Relaxed surfaces of Ta2Ti2O9 (P2/m)

Miller indices refer to the conventional cell with roughly a = 11.4 Å, b = 3.8 Å, c = 3.9 Å, beta = 99.8°. A slab's termination, or an adsorbate's site, needn't be the most stable one. Unless it was free, the lattice is the bulk crystal's, which may come from another functional.

A (110) slab (27 O, 6 Ta and 6 Ti atoms), relaxed in r2SCAN:
39
Lattice="3.8643 0 0 -1.8849 11.8869 0 0 0 24.6845" pbc="T T F"
O 1.944 6.929 7.482
O 0.033 8.932 7.659
O -0.005 1.856 7.782
Ta 2.003 8.797 8.106
O 1.945 3.994 8.354
Ti 0.014 3.505 8.609
O 1.96 10.704 8.572
Ti 1.94 5.83 8.909
O 0.016 5.485 8.954
Ta -0.017 0.597 9.23
O 1.921 0.631 9.412
O 1.995 8.012 9.765
O 0.011 2.694 10.161
O 1.965 5.679 10.98
O -0.011 0.488 11.311
O 0.073 7.639 11.65
Ta 2.067 7.653 11.779
Ti 0.037 2.379 12.149
O 1.953 2.771 12.134
O 1.979 9.466 12.342
Ti 1.942 4.667 12.536
O 0.026 4.274 12.551
Ta 1.891 11.279 12.905
O 0.021 11.294 13.035
O 1.99 6.557 13.374
O 0.015 1.366 13.704
O 1.969 4.352 14.524
O 1.964 10.921 14.919
O 0.058 6.414 15.272
Ta 1.997 6.448 15.454
O 1.963 1.561 15.731
Ti 0.039 1.215 15.776
Ti 1.966 3.54 16.076
O 1.998 8.228 16.113
O 0.034 3.052 16.331
Ta 1.956 10.135 16.579
O 1.985 5.189 16.903
O 0.061 10 17.025
O 0.035 0.116 17.202

A (010) slab (27 O, 6 Ta and 6 Ti atoms), relaxed in r2SCAN with the first 13 atoms held:
39
Lattice="3.8643 0 0 -1.8849 11.2655 0 0 0 24.3828" pbc="T T F"
O 0 0 11.243
Ta -0.082 1.905 11.243
O 1.911 1.934 11.243
O 0.012 4.066 11.243
O 1.967 7.2 11.243
O 0.068 9.332 11.243
Ta 2.062 9.36 11.243
O -0.001 2.431 13.14
Ti 0.038 4.49 13.14
O 1.953 4.852 13.14
O 0.026 6.413 13.14
Ti 1.941 6.776 13.14
O 1.981 8.835 13.14
O 1.94 1.965 6.954
O 0.04 9.3 6.954
O 0 0 7.438
Ta -0.007 1.961 7.45
Ta 1.986 9.305 7.45
O 0.02 3.921 7.536
O 1.96 7.344 7.536
O -0.002 2.205 9.289
Ti 0.026 4.505 9.266
O 1.954 4.856 9.31
O 0.025 6.41 9.31
Ti 1.953 6.76 9.266
O 1.981 9.061 9.289
O 1.934 1.987 15.024
O 0.017 4.162 15.029
O 1.963 7.103 15.029
O 0.045 9.278 15.024
O 0 0 15.236
Ta -0.004 1.906 15.154
Ta 1.984 9.359 15.154
Ti 0.022 4.421 16.794
Ti 1.958 6.845 16.794
O 0.007 2.597 16.965
O 1.972 8.669 16.965
O 1.955 4.822 17.109
O 0.025 6.444 17.109

A (010) slab (54 O, 12 Ta and 12 Ti atoms), relaxed in r2SCAN:
78
Lattice="3.8643 0 0 0.0946 22.5309 0 0 0 26.2794" pbc="T T F"
O 1.954 4.826 7.543
O 3.889 6.439 7.543
O 3.862 2.635 7.606
O 1.981 8.631 7.606
Ti 0.024 4.464 7.876
Ti 1.956 6.801 7.876
O 3.919 13.207 8.719
O 2.019 20.589 8.719
O 3.849 0.013 9.186
O 1.995 11.252 9.186
Ta 1.95 13.207 9.202
O 2.007 15.174 9.21
O 3.931 18.623 9.21
Ta 0.124 20.589 9.202
Ta 3.849 1.899 9.363
Ta 1.995 9.367 9.363
O 1.922 1.974 9.558
O 3.881 4.201 9.625
O 1.963 7.065 9.625
O 0.058 9.292 9.558
Ti 2.005 15.755 10.914
Ti 3.933 18.042 10.914
O 1.953 13.451 11.024
O 0.07 16.126 10.986
O 2.004 17.67 10.986
O 0.121 20.346 11.024
O 3.848 2.443 11.384
O 1.996 8.823 11.384
Ti 0.04 4.483 11.593
O 1.953 4.852 11.572
O 0.027 6.414 11.572
Ti 1.94 6.782 11.593
O 3.876 13.196 12.903
O 1.991 15.258 12.874
O 0.083 18.538 12.874
O 2.062 20.601 12.903
Ta 1.876 13.154 13.05
Ta 0.198 20.643 13.05
O 0 0 13.14
O 1.979 11.265 13.14
Ta 3.761 1.888 13.23
Ta 2.083 9.377 13.23
O 1.896 1.93 13.377
O 3.875 3.992 13.406
O 1.968 7.273 13.406
O 0.083 9.335 13.377
Ti 2.019 15.749 14.686
O 0.068 16.117 14.707
O 2.006 17.679 14.707
Ti 3.919 18.048 14.686
O 1.963 13.708 14.895
O 0.111 20.088 14.895
O 3.838 2.185 15.256
O 1.955 4.86 15.293
O 3.889 6.405 15.293
O 2.006 9.08 15.256
Ti 0.026 4.489 15.365
Ti 1.953 6.776 15.365
O 3.901 13.239 16.722
O 1.996 15.466 16.654
O 0.078 18.33 16.654
O 2.037 20.557 16.722
Ta 1.964 13.164 16.916
Ta 0.11 20.632 16.916
Ta 3.835 1.942 17.078
O 0.028 3.908 17.069
O 1.952 7.357 17.069
Ta 2.009 9.324 17.078
O 1.964 11.278 17.094
O 0.11 22.518 17.094
O 1.939 1.942 17.561
O 0.04 9.324 17.561
Ti 2.003 15.73 18.404
Ti 3.935 18.067 18.404
O 1.977 13.9 18.673
O 0.07 16.092 18.737
O 2.004 17.704 18.737
O 0.097 19.896 18.673
